Relaxed structures from a DFT study of W at the coincidence interface of Rh(111) with Al-terminated α-Al2O3(0001)

They can include metastable forms and reference structures, such as a clean host or a free molecule. Learned potentials proposed many of the starting structures, and made any amorphous part.

A slab (Al32O48Rh83W), relaxed in r2SCAN with the first 28 atoms held:
164
Lattice="8.0621 4.6547 0 -8.0621 4.6547 0 0 0 35.74" pbc="T T F"
O 1.308 0.843 13.251
O 2.65 3.039 13.251
O 0.077 3.103 13.251
O -2.723 3.17 13.251
O 5.34 3.17 13.251
O -3.954 5.43 13.251
O -1.381 5.367 13.251
O 4.108 5.43 13.251
O 6.681 5.367 13.251
O 1.308 5.497 13.251
O 2.65 7.694 13.251
O 0.077 7.757 13.251
Al -1.342 2.328 13.843
Al -5.373 4.655 13.843
Al 2.689 4.655 13.843
Al -1.342 6.983 13.843
Rh 0.012 1.548 16.164
Rh 2.687 1.564 16.164
Rh -4.019 3.876 16.164
Rh -1.344 3.891 16.164
Rh 1.336 3.872 16.164
Rh 4.043 3.876 16.164
Rh 6.718 3.891 16.164
Rh -2.695 6.199 16.164
Rh 0.012 6.203 16.164
Rh 2.687 6.219 16.164
Rh 5.367 6.199 16.164
Rh 1.336 8.527 16.164
Al 0.001 0.001 6.5
Al -4.03 2.328 6.5
Al 4.032 2.328 6.5
Al 0.001 4.655 6.5
O 2.576 1.531 6.708
O 0.039 1.66 6.708
O 1.419 3.792 6.708
O -1.455 3.859 6.708
O 6.607 3.859 6.708
O -3.992 3.988 6.708
O 4.071 3.988 6.708
O -2.612 6.12 6.707
O 5.45 6.12 6.708
O 2.576 6.186 6.708
O 0.039 6.315 6.708
O 1.42 8.447 6.708
Al -1.342 2.328 7.623
Al -5.373 4.655 7.623
Al 2.689 4.655 7.623
Al -1.343 6.983 7.623
Al 1.345 2.328 7.876
Al -2.686 4.655 7.876
Al 5.376 4.655 7.876
Al 1.345 6.983 7.876
O -1.342 0.876 8.885
O -2.6 3.054 8.885
O -0.085 3.055 8.885
O -5.373 3.203 8.885
O 2.689 3.203 8.885
O -6.631 5.381 8.885
O -4.116 5.382 8.885
O 1.431 5.381 8.885
O 3.946 5.382 8.885
O -1.342 5.531 8.885
O -2.6 7.708 8.885
O -0.085 7.709 8.885
Al 0.001 0.001 9.773
Al -4.03 2.328 9.773
Al 4.032 2.328 9.773
Al 0.001 4.655 9.773
Al -1.342 2.328 10.22
Al -5.373 4.655 10.22
Al 2.689 4.655 10.22
Al -1.342 6.983 10.22
O 0.011 1.448 11.09
O 2.774 1.613 11.09
O -4.02 3.776 11.09
O 4.042 3.776 11.09
O -1.257 3.94 11.09
O 1.25 3.923 11.09
O 6.805 3.94 11.09
O 0.011 6.103 11.09
O -2.781 6.251 11.09
O 2.774 6.268 11.09
O 5.281 6.251 11.09
O 1.25 8.578 11.09
Al 1.345 2.328 12.083
Al -2.686 4.655 12.083
Al 5.376 4.655 12.083
Al 1.345 6.983 12.083
Al 0.001 0.001 12.347
Al -4.03 2.328 12.347
Al 4.033 2.328 12.347
Al 0.001 4.655 12.347
Rh -1.343 0.79 18.325
Rh -5.374 3.117 18.323
Rh -2.676 3.094 18.325
Rh -0.014 3.097 18.324
Rh 2.688 3.117 18.323
Rh -6.707 5.422 18.329
Rh -4.044 5.425 18.322
Rh -1.343 5.444 18.329
Rh 1.354 5.422 18.323
Rh 4.018 5.424 18.328
Rh -2.677 7.749 18.323
Rh -0.013 7.752 18.322
Rh -1.345 2.326 20.518
Rh 1.342 2.327 20.493
Rh 4.03 2.326 20.496
Rh -5.375 4.653 20.514
Rh -2.688 4.653 20.493
Rh -0.002 4.653 20.494
Rh 2.685 4.653 20.514
Rh 5.373 4.655 20.493
Rh 8.061 4.654 20.494
Rh -1.345 6.982 20.514
Rh 1.342 6.981 20.495
Rh 4.03 6.981 20.494
Rh -2.687 1.552 22.713
Rh -0.003 1.552 22.712
Rh 2.684 1.552 22.71
Rh -4.043 3.884 22.689
Rh -1.345 3.876 22.712
Rh 1.352 3.884 22.689
Rh 4.032 3.879 22.709
Rh -2.689 6.203 22.71
Rh -0.001 6.203 22.709
Rh 2.688 6.207 22.709
Rh -1.345 8.521 22.689
Rh 1.34 8.534 22.71
Rh -1.345 0.788 24.92
Rh -5.375 3.104 24.917
Rh -2.678 3.096 24.92
Rh -0.013 3.096 24.92
Rh 2.685 3.104 24.917
Rh 5.375 3.103 24.917
Rh -6.716 5.428 24.911
Rh -4.033 5.429 24.917
Rh -1.345 5.433 24.911
Rh 1.343 5.428 24.917
Rh 4.027 5.428 24.912
Rh -0.002 7.757 24.917
Rh -0.016 0.024 27.09
Rh -4.004 2.326 27.089
Rh 1.313 2.326 27.089
Rh 4.029 2.327 27.085
Rh -2.675 4.629 27.089
Rh -0.017 4.629 27.089
Rh -5.376 4.654 27.091
Rh 2.685 4.653 27.091
Rh 5.387 4.678 27.089
Rh -1.345 6.981 27.091
Rh 1.342 6.981 27.085
W -1.345 2.326 27.176
Rh 4.017 3.869 29.234
Rh -5.364 6.2 29.234
Rh -2.692 6.219 29.233
Rh 0 6.219 29.234
Rh 2.672 6.199 29.234
Rh 1.353 8.523 29.233
Rh -2.68 1.556 29.264
Rh -0.012 1.556 29.265
Rh -4.037 3.878 29.251
Rh -1.346 3.866 29.265
Rh 1.342 3.878 29.252
Rh -1.348 8.529 29.251

A slab (Al32O48Rh84W), relaxed in r2SCAN with the first 28 atoms held:
165
Lattice="8.0621 4.6547 0 -8.0621 4.6547 0 0 0 35.74" pbc="T T F"
O 1.308 0.843 13.251
O 2.65 3.039 13.251
O 0.077 3.103 13.251
O -2.723 3.17 13.251
O 5.34 3.17 13.251
O -3.954 5.43 13.251
O -1.381 5.367 13.251
O 4.108 5.43 13.251
O 6.681 5.367 13.251
O 1.308 5.497 13.251
O 2.65 7.694 13.251
O 0.077 7.757 13.251
Al -1.342 2.328 13.843
Al -5.373 4.655 13.843
Al 2.689 4.655 13.843
Al -1.342 6.983 13.843
Rh 0.012 1.548 16.164
Rh 2.687 1.564 16.164
Rh -4.019 3.876 16.164
Rh -1.344 3.891 16.164
Rh 1.336 3.872 16.164
Rh 4.043 3.876 16.164
Rh 6.718 3.891 16.164
Rh -2.695 6.199 16.164
Rh 0.012 6.203 16.164
Rh 2.687 6.219 16.164
Rh 5.367 6.199 16.164
Rh 1.336 8.527 16.164
W 1.346 2.329 5.248
Al 4.032 2.346 6.197
Al -8.046 4.647 6.199
Al -0.013 4.647 6.198
Al -4.03 2.328 6.632
O 6.643 3.875 6.646
O -2.644 6.143 6.646
O 0.035 6.276 6.646
O -1.423 3.858 6.706
O -4.024 4.017 6.678
O 4.054 3.961 6.706
O 2.567 6.143 6.678
O 5.492 6.133 6.678
O 1.405 8.475 6.706
O 0.162 1.644 6.782
O 2.529 1.646 6.783
O 1.345 3.695 6.783
Al -1.342 6.983 7.583
Al -1.351 2.355 7.667
Al -5.392 4.634 7.667
Al 2.717 4.65 7.667
Al 5.409 4.646 7.85
Al -2.694 4.689 7.849
Al 1.32 6.959 7.85
Al 1.345 2.328 8.226
O -1.313 0.886 8.847
O -2.627 3.065 8.844
O -5.369 3.174 8.844
O -4.14 5.402 8.847
O 1.426 5.351 8.847
O 3.969 5.4 8.844
O -0.117 3.055 8.945
O 2.706 3.231 8.945
O -6.616 5.353 8.945
O -1.358 5.539 8.852
O -2.585 7.718 8.852
O -0.084 7.691 8.852
Al -4.03 2.328 9.792
Al -0.02 4.689 9.789
Al -3.99 6.985 9.789
Al -0.017 9.274 9.79
Al -1.342 6.983 10.214
Al -1.342 2.327 10.277
Al -5.372 4.656 10.277
Al 2.688 4.656 10.277
O 0.018 1.439 11.086
O 2.779 1.623 11.086
O -4.013 3.773 11.075
O 4.059 3.78 11.085
O 1.239 3.922 11.086
O 6.804 3.941 11.07
O -1.269 3.952 11.085
O 0.013 6.103 11.069
O -2.781 6.249 11.069
O 5.275 6.247 11.075
O 2.774 6.274 11.075
O 1.246 8.561 11.085
Al 1.345 2.328 12.122
Al -2.685 4.659 12.114
Al 5.379 4.653 12.114
Al 1.342 6.982 12.114
Al -4.03 2.328 12.372
Al 4.033 2.33 12.368
Al -8.059 4.654 12.368
Al -0.001 4.655 12.367
Rh -1.344 0.788 18.327
Rh -5.375 3.115 18.327
Rh -2.678 3.095 18.327
Rh -0.013 3.097 18.327
Rh 2.687 3.115 18.327
Rh -6.709 5.422 18.327
Rh -4.044 5.425 18.327
Rh -1.344 5.442 18.327
Rh 1.353 5.422 18.327
Rh 4.019 5.425 18.327
Rh -2.678 7.749 18.327
Rh -0.012 7.752 18.327
Rh -1.346 2.326 20.516
Rh 1.341 2.326 20.497
Rh 4.029 2.326 20.498
Rh -5.377 4.653 20.516
Rh -2.69 4.653 20.497
Rh -0.002 4.653 20.498
Rh 2.685 4.653 20.516
Rh 5.372 4.653 20.497
Rh 8.06 4.653 20.498
Rh -1.346 6.98 20.516
Rh 1.341 6.981 20.497
Rh 4.029 6.98 20.498
Rh -0.002 1.55 22.707
Rh 2.685 1.55 22.707
Rh -4.033 3.877 22.707
Rh -1.346 3.878 22.707
Rh 1.341 3.877 22.708
Rh 4.029 3.877 22.707
Rh 6.716 3.878 22.707
Rh -2.69 6.204 22.708
Rh -0.002 6.204 22.707
Rh 2.685 6.205 22.707
Rh 5.372 6.204 22.708
Rh 1.341 8.532 22.708
Rh 1.341 0.774 24.912
Rh -2.69 3.101 24.912
Rh -0.003 3.101 24.912
Rh 2.685 3.102 24.912
Rh 5.372 3.101 24.912
Rh -4.034 5.428 24.912
Rh -1.346 5.429 24.912
Rh 1.341 5.428 24.912
Rh 4.028 5.428 24.912
Rh 6.716 5.429 24.912
Rh -0.003 7.756 24.912
Rh 2.685 7.756 24.912
Rh -1.347 2.325 27.094
Rh 1.34 2.325 27.087
Rh 4.027 2.325 27.088
Rh -5.378 4.652 27.094
Rh -2.691 4.652 27.087
Rh -0.004 4.652 27.088
Rh 2.684 4.652 27.094
Rh 5.371 4.652 27.087
Rh 8.058 4.652 27.088
Rh -1.347 6.98 27.094
Rh 1.34 6.98 27.087
Rh 4.027 6.98 27.088
Rh -0.006 1.548 29.241
Rh 2.682 1.548 29.241
Rh -4.037 3.876 29.241
Rh -1.349 3.875 29.241
Rh 1.339 3.876 29.242
Rh 4.026 3.876 29.241
Rh 6.713 3.875 29.241
Rh -2.692 6.203 29.242
Rh -0.005 6.203 29.242
Rh 2.682 6.203 29.241
Rh 5.37 6.203 29.242
Rh 1.339 8.53 29.242

A slab (Al32O48Rh84W, net moment 3.8 μB), relaxed in r2SCAN with the first 28 atoms held:
165
Lattice="8.0621 4.6547 0 -8.0621 4.6547 0 0 0 35.74" pbc="T T F"
O 1.308 0.843 13.251
O 2.65 3.039 13.251
O 0.077 3.103 13.251
O -2.723 3.17 13.251
O 5.34 3.17 13.251
O -3.954 5.43 13.251
O -1.381 5.367 13.251
O 4.108 5.43 13.251
O 6.681 5.367 13.251
O 1.308 5.497 13.251
O 2.65 7.694 13.251
O 0.077 7.757 13.251
Al -1.342 2.328 13.843
Al -5.373 4.655 13.843
Al 2.689 4.655 13.843
Al -1.342 6.983 13.843
Rh 0.012 1.548 16.164
Rh 2.687 1.564 16.164
Rh -4.019 3.876 16.164
Rh -1.344 3.891 16.164
Rh 1.336 3.872 16.164
Rh 4.043 3.876 16.164
Rh 6.718 3.891 16.164
Rh -2.695 6.199 16.164
Rh 0.012 6.203 16.164
Rh 2.687 6.219 16.164
Rh 5.367 6.199 16.164
Rh 1.336 8.527 16.164
W 1.394 2.329 5.251
Al 4.026 2.329 6.105
Al -0.055 4.694 6.231
Al 4.032 6.962 6.47
O 0.148 1.627 6.716
O 1.365 3.76 6.664
O 6.601 3.843 6.69
O -1.437 3.859 6.69
O 4.029 3.928 6.703
O -3.997 3.974 6.682
O -2.681 6.108 6.66
O 2.575 6.141 6.651
O 5.466 6.121 6.674
O 0.027 6.298 6.671
O 1.407 8.486 6.739
O 2.567 1.593 6.811
Al -0.04 9.237 7.301
Al -1.355 2.352 7.611
Al -5.35 4.609 7.648
Al 2.717 4.652 7.648
Al -1.4 6.952 7.563
Al 5.349 4.598 7.801
Al 1.362 6.954 7.814
Al -2.699 4.667 7.865
Al 1.357 2.329 8.163
O -1.212 0.79 8.7
O 1.428 5.36 8.821
O 3.971 5.374 8.847
O -0.057 7.796 8.767
O -2.576 3.03 8.867
O -0.104 3.055 8.907
O -5.357 3.173 8.873
O 2.687 3.226 8.922
O -6.689 5.335 8.88
O -4.146 5.366 8.876
O -1.347 5.55 8.853
O -2.596 7.694 8.884
Al 0 4.7 9.784
Al -4.017 6.972 9.793
Al 4.047 6.959 9.786
Al -0.004 9.286 9.917
Al -1.387 6.973 10.229
Al -1.34 2.389 10.286
Al -5.342 4.621 10.274
Al 2.696 4.652 10.273
O 0.018 6.131 11.039
O 5.302 6.228 11.048
O 0 1.449 11.075
O 2.757 1.608 11.062
O -3.992 3.753 11.08
O 4.052 3.768 11.083
O 1.236 3.928 11.072
O 6.803 3.934 11.072
O -1.258 3.982 11.082
O -2.8 6.236 11.078
O 2.781 6.269 11.072
O 1.254 8.572 11.092
Al 1.348 2.332 12.133
Al -2.687 4.659 12.137
Al 5.373 4.651 12.128
Al 1.347 6.979 12.127
Al -4.029 2.327 12.378
Al 4.032 2.328 12.377
Al -8.06 4.654 12.421
Al 0.001 4.659 12.376
Rh -1.343 0.788 18.33
Rh -5.374 3.115 18.33
Rh -2.678 3.096 18.33
Rh -0.011 3.098 18.33
Rh 2.688 3.115 18.33
Rh -6.709 5.423 18.33
Rh -4.042 5.426 18.329
Rh -1.343 5.442 18.33
Rh 1.353 5.423 18.329
Rh 4.02 5.425 18.329
Rh -2.678 7.75 18.33
Rh -0.011 7.753 18.329
Rh -1.345 2.327 20.52
Rh 1.342 2.327 20.501
Rh 4.03 2.327 20.502
Rh -5.376 4.654 20.52
Rh -2.688 4.654 20.501
Rh -0.001 4.654 20.502
Rh 2.686 4.654 20.52
Rh 5.374 4.654 20.501
Rh 8.061 4.654 20.502
Rh -1.345 6.981 20.52
Rh 1.342 6.982 20.501
Rh 4.03 6.981 20.502
Rh 0 1.551 22.711
Rh 2.687 1.552 22.711
Rh -4.031 3.878 22.711
Rh -1.345 3.879 22.711
Rh 1.342 3.878 22.711
Rh 4.031 3.878 22.711
Rh 6.718 3.879 22.711
Rh -2.689 6.205 22.711
Rh 0 6.205 22.711
Rh 2.687 6.206 22.711
Rh 5.373 6.205 22.711
Rh 1.342 8.533 22.711
Rh -1.344 0.776 24.916
Rh 1.343 0.775 24.916
Rh -5.375 3.103 24.916
Rh -2.688 3.102 24.916
Rh -0.001 3.103 24.916
Rh 2.687 3.103 24.916
Rh 5.374 3.102 24.916
Rh -4.032 5.43 24.916
Rh -1.344 5.431 24.916
Rh 1.343 5.43 24.916
Rh 4.03 5.43 24.916
Rh -0.001 7.757 24.916
Rh -1.345 2.327 27.098
Rh 1.342 2.327 27.092
Rh 4.03 2.326 27.092
Rh -5.376 4.654 27.098
Rh -2.689 4.654 27.092
Rh -0.001 4.654 27.092
Rh 2.686 4.654 27.098
Rh 5.374 4.654 27.092
Rh 8.061 4.654 27.092
Rh -1.345 6.981 27.098
Rh 1.343 6.981 27.092
Rh 4.03 6.981 27.092
Rh -0.003 1.55 29.247
Rh 2.685 1.55 29.247
Rh -4.034 3.877 29.247
Rh -1.346 3.877 29.247
Rh 1.341 3.877 29.247
Rh 4.028 3.877 29.247
Rh 6.716 3.877 29.247
Rh -2.69 6.205 29.247
Rh -0.003 6.205 29.247
Rh 2.685 6.204 29.247
Rh 5.372 6.205 29.247
Rh 1.341 8.532 29.247
